Relaxed structures: P6/mmm NbB2(10-11) on P21/c La2SiO5(010)

9 cells of NbB2(10-11) on 2 of La2SiO5(010), with [1-210] along [100]; the film is strained by +3.9% and −0.3% in the plane and −0.3% along its normal. The learned potential PET-MAD placed the film on the substrate, for up to three pairs of terminations. DFT then relaxed up to 6 Å on each side of the interface, with the rest of the substrate held and the rest of the film rigid, and the same atoms of each slab alone.

The interface (108 B, 40 La, 54 Nb, 100 O and 20 Si atoms), relaxed in r2SCAN+rVV10:
322
Lattice="-2.962 8.7938 0 -14.0234 0 0 0 0 44.8" pbc="T T F"
O -14.304 3.738 6.852
O -7.292 3.738 6.852
O -14.206 1.078 7.639
O -7.194 1.078 7.639
O -12.997 7.808 7.648
O -5.986 7.808 7.648
La -15.125 8.633 7.696
La -8.114 8.633 7.696
La -13.105 5.48 7.899
La -6.093 5.48 7.899
Si -14.403 2.646 8.006
Si -7.391 2.646 8.006
O -15.271 6.298 8.084
O -8.259 6.298 8.084
O -10.758 5.423 8.436
O -3.746 5.423 8.436
O -8.732 2.623 9.005
O -1.72 2.623 9.005
O -13.217 3.132 9.064
O -6.206 3.132 9.064
Si -9.469 6.111 9.154
Si -2.457 6.111 9.154
La -8.865 0.142 9.331
La -1.853 0.142 9.331
O -11.228 0.94 9.453
O -4.216 0.94 9.453
O -9.674 7.703 9.566
O -2.663 7.703 9.566
La -10.927 3.392 9.845
La -3.915 3.392 9.845
O -9.116 5.214 10.454
O -2.104 5.214 10.454
O -12.694 5.254 10.49
O -5.683 5.254 10.49
La -14.498 3.397 11.211
La -7.487 3.397 11.211
O -13.076 7.767 11.348
O -6.064 7.767 11.348
La -12.448 0.075 11.396
La -5.437 0.075 11.396
O -7.677 0.999 11.373
O -0.666 0.999 11.373
O -12.306 2.571 11.824
O -5.294 2.571 11.824
Si -12.902 6.204 11.769
Si -5.89 6.204 11.769
O -9.832 3.191 12.088
O -2.82 3.191 12.088
O -14.154 5.59 12.628
O -7.142 5.59 12.628
Si -11.109 2.626 12.932
Si -4.097 2.626 12.932
O -11.675 6.218 12.878
O -4.664 6.218 12.878
O -10.912 1.05 13.341
O -3.9 1.05 13.341
O -16.326 7.8 13.296
O -9.314 7.8 13.296
La -11.579 8.693 13.282
La -4.567 8.693 13.282
La -9.478 5.372 13.502
La -2.466 5.372 13.502
O -14.853 3.582 14.242
O -11.347 3.582 14.203
O -7.841 3.582 14.242
O -4.335 3.582 14.203
La -12.984 5.372 14.943
La -5.972 5.372 14.943
O -7.406 1.05 15.104
O -0.394 1.05 15.104
O -12.82 7.8 15.15
O -5.808 7.8 15.15
La -15.085 8.693 15.163
La -8.073 8.693 15.163
Si -14.614 2.626 15.513
Si -7.603 2.626 15.513
O -15.181 6.218 15.567
O -8.17 6.218 15.567
O -10.648 5.59 15.817
O -3.637 5.59 15.817
O -13.349 3.204 16.379
O -6.337 3.204 16.379
O -8.816 2.575 16.629
O -1.804 2.575 16.629
Si -9.383 6.167 16.683
Si -2.371 6.167 16.683
La -8.912 0.101 17.033
La -1.9 0.101 17.033
O -11.177 0.994 17.046
O -4.165 0.994 17.046
O -16.591 7.744 17.091
O -9.579 7.744 17.091
La -11.013 3.422 17.253
La -4.002 3.422 17.253
O -12.65 5.212 17.993
O -9.144 5.212 17.954
O -5.638 5.212 17.993
O -2.132 5.212 17.954
La -14.519 3.422 18.694
La -7.508 3.422 18.694
La -12.418 0.101 18.914
La -5.406 0.101 18.914
O -7.671 0.994 18.9
O -0.659 0.994 18.9
O -13.085 7.744 18.855
O -6.074 7.744 18.855
O -12.322 2.575 19.318
O -5.31 2.575 19.318
Si -12.888 6.167 19.264
Si -5.877 6.167 19.264
O -9.843 3.204 19.568
O -2.831 3.204 19.568
O -14.166 5.587 20.118
O -7.168 5.648 20.099
O -4.641 6.199 20.343
Si -11.113 2.617 20.44
Si -4.081 2.584 20.417
O -11.721 6.232 20.415
O -9.385 7.742 20.718
O -3.872 1.01 20.8
La -11.585 8.726 20.806
La -4.515 8.69 20.794
O -10.947 1.06 20.919
La -9.519 5.353 20.909
O -16.261 7.789 20.881
La -2.477 5.372 21.035
O -7.726 3.504 21.45
O -4.298 3.514 21.708
O -11.334 3.623 21.672
O -14.864 3.589 21.778
La -6.02 5.316 22.291
La -13.073 5.38 22.408
O -7.243 1.071 22.53
O -14.245 1.036 22.609
O -5.786 7.714 22.612
La -8.102 8.567 22.635
Si -7.558 2.661 22.819
O -12.815 7.872 22.788
La -15.045 8.677 22.902
Si -14.543 2.615 23.045
O -8.275 6.04 22.992
O -3.748 5.54 23.25
O -15.311 6.304 23.3
O -10.805 5.55 23.373
O -8.946 2.518 23.656
O -13.23 3.283 23.748
O -6.399 3.378 23.713
O -1.791 2.379 24.02
Si -9.483 6.162 24.092
O -4.11 0.917 24.253
Si -2.577 6.007 24.295
La -1.981 0.061 24.415
La -4.047 3.152 24.377
La -10.956 3.277 24.446
O -9.628 7.723 24.4
La -8.718 0.259 24.565
O -10.951 1.033 24.932
O -3.045 7.362 25.069
O -2.372 4.735 25.266
O -9.148 5.188 25.377
B -9.567 5.097 26.787
B -13.147 2.213 27.036
B -8.438 2.201 27.027
B -4.81 5.125 27.035
B -3.754 2.206 27.076
B -14.076 5.156 27.086
B -15.082 8.056 27.104
B -10.427 8.054 27.101
B -5.755 8.079 27.07
Nb -10.893 1.287 27.289
Nb -2.448 4.354 27.346
Nb -3.439 7.261 27.342
B -13.221 0.543 27.422
Nb -6.171 1.362 27.439
B -4.843 3.473 27.423
Nb -7.119 4.29 27.431
B -5.859 6.4 27.357
B -8.544 0.532 27.5
B -3.86 0.55 27.458
Nb -1.485 1.412 27.469
B -14.198 3.485 27.451
B -9.553 3.451 27.475
Nb -11.885 4.311 27.479
B -15.16 6.414 27.54
B -10.525 6.387 27.518
Nb -12.823 7.204 27.475
Nb -8.125 7.281 27.456
B -0.296 0.144 29.045
B -9.65 0.164 29.046
B -10.621 3.065 29.008
B -5.955 3.091 29.043
B -6.961 6.012 29.048
B -2.281 6.02 29.04
B -4.964 0.148 29.064
B -1.282 3.108 29.06
B -11.59 6.013 29.073
Nb -12.987 2.24 29.42
Nb -8.334 2.247 29.4
Nb -3.648 2.281 29.418
Nb -9.31 5.171 29.393
Nb -4.625 5.194 29.397
Nb -14.962 8.129 29.449
Nb -10.309 8.111 29.429
Nb -5.614 8.113 29.409
Nb -14.004 5.182 29.477
B -10.697 1.423 29.722
B -6.017 1.425 29.736
B -1.337 1.43 29.742
B -11.676 4.345 29.749
B -7.001 4.36 29.739
B -2.33 4.367 29.743
B -12.666 7.287 29.747
B -3.32 7.29 29.731
B -7.992 7.283 29.753
B -11.797 1.045 31.14
B -7.126 1.039 31.132
B -2.453 1.037 31.128
B -12.784 3.967 31.137
B -8.121 3.97 31.126
B -3.441 3.975 31.133
B -13.773 6.902 31.143
B -9.104 6.892 31.13
B -4.431 6.9 31.131
Nb -9.503 0.209 31.49
Nb -4.816 0.217 31.491
Nb -0.149 0.207 31.489
Nb -10.48 3.139 31.49
Nb -5.813 3.138 31.48
Nb -1.136 3.134 31.492
Nb -11.47 6.068 31.49
Nb -6.784 6.076 31.494
Nb -2.143 6.066 31.483
B -12.842 2.315 31.82
B -8.168 2.315 31.82
B -3.493 2.315 31.82
B -13.829 5.246 31.82
B -9.155 5.246 31.82
B -4.481 5.246 31.82
B -14.817 8.178 31.82
B -10.142 8.178 31.82
B -5.468 8.178 31.82
B -13.944 1.93 33.208
B -9.27 1.93 33.208
B -4.595 1.93 33.208
B -14.931 4.861 33.208
B -10.257 4.861 33.208
B -5.582 4.861 33.208
B -15.919 7.792 33.208
B -11.244 7.792 33.208
B -6.57 7.792 33.208
Nb -11.608 1.111 33.556
Nb -6.934 1.111 33.556
Nb -2.26 1.111 33.556
Nb -12.596 4.042 33.556
Nb -7.921 4.042 33.556
Nb -3.247 4.042 33.556
Nb -13.583 6.973 33.556
Nb -8.909 6.973 33.556
Nb -4.234 6.973 33.556
B -13.972 0.281 33.901
B -9.298 0.281 33.901
B -4.623 0.281 33.901
B -14.96 3.212 33.901
B -10.285 3.212 33.901
B -5.611 3.212 33.901
B -15.947 6.144 33.901
B -11.273 6.144 33.901
B -6.598 6.144 33.901
B -11.38 2.827 35.295
B -6.706 2.827 35.295
B -2.031 2.827 35.295
B -12.367 5.758 35.295
B -7.693 5.758 35.295
B -3.019 5.758 35.295
B -13.355 8.69 35.295
B -8.68 8.69 35.295
B -4.006 8.69 35.295
Nb -13.732 2.003 35.621
Nb -9.057 2.003 35.621
Nb -4.383 2.003 35.621
Nb -14.719 4.935 35.621
Nb -10.045 4.935 35.621
Nb -5.37 4.935 35.621
Nb -15.707 7.866 35.621
Nb -11.032 7.866 35.621
Nb -6.358 7.866 35.621
B -11.44 1.168 35.987
B -6.765 1.168 35.987
B -2.091 1.168 35.987
B -12.427 4.099 35.987
B -7.753 4.099 35.987
B -3.078 4.099 35.987
B -13.415 7.031 35.987
B -8.74 7.031 35.987
B -4.066 7.031 35.987
B -12.515 0.792 37.574
B -7.84 0.792 37.574
B -3.166 0.792 37.574
Nb -11.178 2.896 37.616
Nb -6.504 2.896 37.616
Nb -1.829 2.896 37.616
B -13.502 3.724 37.574
B -8.828 3.724 37.574
B -4.153 3.724 37.574
Nb -12.165 5.827 37.616
Nb -7.491 5.827 37.616
Nb -2.817 5.827 37.616
B -14.489 6.655 37.574
B -9.815 6.655 37.574
B -5.14 6.655 37.574
Nb -13.153 8.758 37.616
Nb -8.478 8.758 37.616
Nb -3.804 8.758 37.616
B -13.624 2.042 37.987
B -8.949 2.042 37.987
B -4.275 2.042 37.987
B -14.611 4.974 37.987
B -9.937 4.974 37.987
B -5.262 4.974 37.987
B -15.598 7.905 37.987
B -10.924 7.905 37.987
B -6.25 7.905 37.987

The strained slab of P6/mmm NbB2(10-11) alone (108 B and 54 Nb atoms), relaxed in r2SCAN+rVV10:
162
Lattice="-2.962 8.7938 0 -14.0234 0 0 0 0 24" pbc="T T F"
B -13.078 2.181 6.53
B -8.403 2.181 6.53
B -3.729 2.181 6.53
B -14.065 5.112 6.53
B -9.39 5.112 6.53
B -4.716 5.112 6.53
B -15.052 8.044 6.53
B -10.378 8.044 6.53
B -5.703 8.044 6.53
B -13.174 0.513 6.9
B -8.499 0.513 6.9
B -3.825 0.513 6.9
Nb -10.81 1.343 6.919
Nb -6.135 1.343 6.919
Nb -1.461 1.343 6.919
B -14.161 3.444 6.9
B -9.486 3.444 6.9
B -4.812 3.444 6.9
Nb -11.797 4.274 6.919
Nb -7.123 4.274 6.919
Nb -2.448 4.274 6.919
B -15.148 6.375 6.9
B -10.474 6.375 6.9
B -5.799 6.375 6.9
Nb -12.785 7.205 6.919
Nb -8.11 7.205 6.919
Nb -3.436 7.205 6.919
B -9.591 0.13 8.539
B -4.917 0.13 8.539
B -0.242 0.13 8.539
B -10.579 3.061 8.539
B -5.904 3.061 8.539
B -1.23 3.061 8.539
B -11.566 5.992 8.539
B -6.892 5.992 8.539
B -2.217 5.992 8.539
Nb -12.953 2.228 8.912
Nb -8.279 2.228 8.912
Nb -3.604 2.228 8.912
Nb -13.941 5.159 8.912
Nb -9.266 5.159 8.912
Nb -4.592 5.159 8.912
Nb -14.928 8.091 8.912
Nb -10.253 8.091 8.912
Nb -5.579 8.091 8.912
B -10.646 1.4 9.226
B -5.971 1.4 9.226
B -1.297 1.4 9.226
B -11.633 4.332 9.226
B -6.958 4.332 9.226
B -2.284 4.332 9.226
B -12.62 7.263 9.226
B -7.946 7.263 9.226
B -3.271 7.263 9.226
B -11.758 1.012 10.618
B -7.083 1.012 10.618
B -2.409 1.012 10.618
B -12.745 3.943 10.618
B -8.07 3.943 10.618
B -3.396 3.943 10.618
B -13.732 6.875 10.618
B -9.058 6.875 10.618
B -4.383 6.875 10.618
Nb -9.459 0.18 10.977
Nb -4.784 0.18 10.977
Nb -0.11 0.18 10.977
Nb -10.446 3.112 10.977
Nb -5.771 3.112 10.977
Nb -1.097 3.112 10.977
Nb -11.433 6.043 10.977
Nb -6.759 6.043 10.977
Nb -2.084 6.043 10.977
B -12.796 2.291 11.307
B -8.121 2.291 11.307
B -3.447 2.291 11.307
B -13.783 5.222 11.307
B -9.109 5.222 11.307
B -4.434 5.222 11.307
B -14.77 8.153 11.307
B -10.096 8.153 11.307
B -5.421 8.153 11.307
B -13.898 1.905 12.695
B -9.223 1.905 12.695
B -4.549 1.905 12.695
B -14.885 4.836 12.695
B -10.211 4.836 12.695
B -5.536 4.836 12.695
B -15.872 7.768 12.695
B -11.198 7.768 12.695
B -6.523 7.768 12.695
Nb -11.562 1.086 13.043
Nb -6.887 1.086 13.043
Nb -2.213 1.086 13.043
Nb -12.549 4.018 13.043
Nb -7.875 4.018 13.043
Nb -3.2 4.018 13.043
Nb -13.537 6.949 13.043
Nb -8.862 6.949 13.043
Nb -4.188 6.949 13.043
B -13.926 0.257 13.388
B -9.252 0.257 13.388
B -4.577 0.257 13.388
B -14.913 3.188 13.388
B -10.239 3.188 13.388
B -5.564 3.188 13.388
B -15.901 6.119 13.388
B -11.226 6.119 13.388
B -6.552 6.119 13.388
B -11.334 2.803 14.782
B -6.659 2.803 14.782
B -1.985 2.803 14.782
B -12.321 5.734 14.782
B -7.647 5.734 14.782
B -2.972 5.734 14.782
B -13.308 8.665 14.782
B -8.634 8.665 14.782
B -3.959 8.665 14.782
Nb -13.685 1.979 15.108
Nb -9.011 1.979 15.108
Nb -4.337 1.979 15.108
Nb -14.673 4.91 15.108
Nb -9.998 4.91 15.108
Nb -5.324 4.91 15.108
Nb -15.66 7.842 15.108
Nb -10.986 7.842 15.108
Nb -6.311 7.842 15.108
B -11.393 1.144 15.474
B -6.719 1.144 15.474
B -2.045 1.144 15.474
B -12.381 4.075 15.474
B -7.706 4.075 15.474
B -3.032 4.075 15.474
B -13.368 7.006 15.474
B -8.694 7.006 15.474
B -4.019 7.006 15.474
B -12.468 0.768 17.061
B -7.794 0.768 17.061
B -3.119 0.768 17.061
Nb -11.132 2.872 17.104
Nb -6.457 2.872 17.104
Nb -1.783 2.872 17.104
B -13.455 3.699 17.061
B -8.781 3.699 17.061
B -4.107 3.699 17.061
Nb -12.119 5.803 17.104
Nb -7.445 5.803 17.104
Nb -2.77 5.803 17.104
B -14.443 6.63 17.061
B -9.768 6.63 17.061
B -5.094 6.63 17.061
Nb -13.106 8.734 17.104
Nb -8.432 8.734 17.104
Nb -3.757 8.734 17.104
B -13.577 2.018 17.475
B -8.903 2.018 17.475
B -4.229 2.018 17.475
B -14.565 4.949 17.475
B -9.89 4.949 17.475
B -5.216 4.949 17.475
B -15.552 7.881 17.475
B -10.878 7.881 17.475
B -6.203 7.881 17.475
